Relaxed crystal structures

BaFeSi4O10 (P21212), relaxed in r2SCAN+U:
{"group": "P2_12_12", "cell": {"a": 7.416, "b": 7.564, "c": 8.084}, "sites": [["Ba", "2a", 0, 0, 0.0236], ["Fe", "2b", 0, 0.5, 0.81], ["Si", "4c", 0.1846, 0.2798, 0.3279], ["Si", "4c", 0.2426, 0.6844, 0.2948], ["O", "4c", 0.0274, 0.7194, 0.2731], ["O", "4c", 0.1499, 0.2762, 0.8528], ["O", "4c", 0.1923, 0.2552, 0.5263], ["O", "4c", 0.2259, 0.6266, 0.7769], ["O", "4c", 0.2251, 0.9705, 0.7194]]}

Fe2In3GaO9 (Cmcm), relaxed in r2SCAN+U:
{"group": "Cmcm", "cell": {"a": 3.333, "b": 17.346, "c": 12.162}, "sites": [["In", "4a", 0, 0, 0], ["In", "8f", 0, 0.3333, -0.0024], ["Ga", "4c", 0, 0.1111, 0.25], ["Fe", "4c", 0, 0.4452, 0.25], ["Fe", "4c", 0, 0.7781, 0.25], ["O", "4c", 0, 0.001, 0.25], ["O", "4c", 0, 0.3331, 0.25], ["O", "4c", 0, 0.6654, 0.25], ["O", "8f", 0, 0.1107, 0.0885], ["O", "8f", 0, 0.4439, 0.0851], ["O", "8f", 0, 0.7787, 0.085]]}
